Relaxed structures from a DFT study of one Mo atom on free-standing monolayer 1H-MoSe2 with O in place of one Se of the upper face

They can include metastable forms and reference structures, such as a clean host or a free molecule. Learned potentials proposed many of the starting structures, and made any amorphous part.

A slab (Mo28OSe53, net moment 2 μB), relaxed in r2SCAN+rVV10:
82
Lattice="14.8664 8.5831 0 -14.8664 8.5831 0 0 0 17" pbc="T T F"
Se 14.75 8.532 6.4
Se -1.678 2.883 6.618
Se 11.473 8.577 6.595
Se 1.681 2.884 6.661
Se -6.625 5.726 6.733
Se -3.304 5.731 6.698
Se 0.008 5.73 6.708
Se 6.566 5.706 6.743
Se 9.865 5.702 6.673
Se -4.939 8.577 6.714
Se -1.628 8.586 6.727
Se 8.2 8.576 6.699
Se -6.625 11.443 6.725
Se -3.295 11.438 6.713
Se 6.568 11.447 6.743
Se 9.87 11.453 6.678
Se -1.659 14.268 6.65
Se -9.947 5.748 6.823
Se 3.3 5.676 6.778
Se -8.271 8.58 6.782
Se 1.656 8.576 6.763
Se 4.917 8.572 6.763
Se -9.914 11.399 6.795
Se 0.03 11.456 6.751
Se 3.28 11.458 6.781
Se 1.699 14.355 6.804
Se -11.566 8.593 6.861
Mo 1.371 0.895 8.165
Mo 13.186 9.489 8.182
Mo -3.314 3.792 8.32
Mo -0.01 3.784 8.318
Mo 11.542 6.679 8.284
Mo 9.888 9.531 8.319
Mo -0.087 15.365 8.262
Mo 3.291 3.754 8.435
Mo -8.235 6.663 8.436
Mo -4.945 6.664 8.373
Mo -1.647 6.66 8.371
Mo 1.637 6.651 8.408
Mo 4.939 6.661 8.423
Mo 8.245 6.672 8.362
Mo -6.564 9.54 8.382
Mo -3.286 9.534 8.375
Mo 0.001 9.54 8.406
Mo 3.286 9.539 8.432
Mo 6.589 9.529 8.394
Mo -8.259 12.395 8.415
Mo -4.955 12.401 8.36
Mo -1.652 12.415 8.37
Mo 1.637 12.435 8.427
Mo 4.946 12.386 8.433
Mo 8.252 12.39 8.376
Mo -11.531 6.725 8.543
Mo -9.866 9.536 8.505
O 14.674 8.599 9.272
Se -1.654 2.758 9.924
Se 11.597 8.587 9.924
Se 1.561 2.668 10.01
Se -3.293 5.677 10.011
Se -0.02 5.656 10.026
Se 9.929 5.741 9.993
Se -4.915 8.571 10.035
Se -1.653 8.565 10.042
Se 8.274 8.579 10.017
Se 9.923 11.419 9.996
Se -6.575 11.451 10.044
Se -3.299 11.458 10.024
Se -1.669 14.383 9.97
Se 4.966 2.88 10.111
Se -6.566 5.696 10.057
Se 3.276 5.685 10.075
Se 6.621 5.729 10.059
Se -8.123 8.581 10.077
Se 1.632 8.564 10.073
Se 4.949 8.578 10.074
Se 6.623 11.427 10.06
Se -0.023 11.469 10.06
Se 3.274 11.461 10.092
Se 5.005 14.256 10.116
Se 1.519 14.5 10.143
Se -11.037 8.436 10.551
Mo -13.424 8.531 10.6

A slab (Mo28OSe53), relaxed in r2SCAN+rVV10:
82
Lattice="14.8664 8.5831 0 -14.8664 8.5831 0 0 0 17" pbc="T T F"
Se -14.518 8.398 6.498
Se 1.692 2.859 6.93
Se -11.379 8.542 6.873
Se 1.792 14.19 6.873
Se -1.617 14.295 6.931
Se -1.609 2.883 7.024
Se -9.794 5.67 6.974
Se 3.299 5.704 7.011
Se 6.574 5.679 7.023
Se 9.892 5.726 7.025
Se 0.001 5.759 7.024
Se -3.28 5.925 6.965
Se 4.927 8.548 7.037
Se 8.107 8.483 6.965
Se -8.173 8.571 6.994
Se -4.926 8.647 7.037
Se 1.663 8.582 7.01
Se 11.58 8.557 7.024
Se -1.618 8.655 7.024
Se -9.876 11.427 6.979
Se 0.045 11.446 6.98
Se 3.37 11.399 6.994
Se -6.588 11.457 7.01
Se -3.277 11.48 7.012
Se -6.532 5.707 7.058
Se 6.671 11.409 7.058
Se -4.885 2.835 7.172
Mo -1.051 0.623 8.306
Mo -13.117 9.404 8.442
Mo 0.178 15.265 8.442
Mo 0.069 3.82 8.645
Mo 3.316 3.756 8.631
Mo -11.483 6.645 8.56
Mo -9.853 9.51 8.622
Mo -1.582 12.439 8.632
Mo 1.717 12.384 8.623
Mo -3.261 15.219 8.646
Mo -6.606 3.828 8.747
Mo 4.932 6.631 8.688
Mo 8.185 6.64 8.705
Mo -8.2 6.678 8.668
Mo 1.659 6.683 8.672
Mo -4.917 6.764 8.717
Mo -1.643 6.778 8.705
Mo 3.297 9.523 8.68
Mo 6.562 9.482 8.716
Mo -6.586 9.572 8.681
Mo -3.264 9.602 8.688
Mo 0.04 9.578 8.671
Mo -8.262 12.365 8.67
Mo -4.945 12.41 8.673
Mo 4.996 12.369 8.668
Mo -3.139 1.825 8.789
Mo -3.246 4.281 8.772
Mo 9.547 9.274 8.773
O -14.592 8.441 9.503
Se 1.656 2.691 10.222
Se -11.56 8.54 10.22
Se 1.704 14.348 10.22
Se -1.489 14.41 10.222
Se 3.279 5.65 10.32
Se -9.89 5.725 10.287
Se 0.029 5.724 10.318
Se -8.24 8.586 10.323
Se 1.654 8.585 10.341
Se -9.919 11.391 10.306
Se 3.324 11.449 10.323
Se -6.594 11.464 10.341
Se -3.24 11.524 10.321
Se 0.055 11.501 10.306
Se -4.932 14.302 10.318
Se -4.934 2.863 10.39
Se -1.613 3 10.386
Se 6.558 5.648 10.355
Se -6.584 5.757 10.368
Se 4.89 8.539 10.356
Se 11.471 8.502 10.388
Se -4.937 8.684 10.356
Se -1.6 8.684 10.354
Se 6.601 11.429 10.368
Se -3.278 5.991 10.501
Se 8.05 8.448 10.502
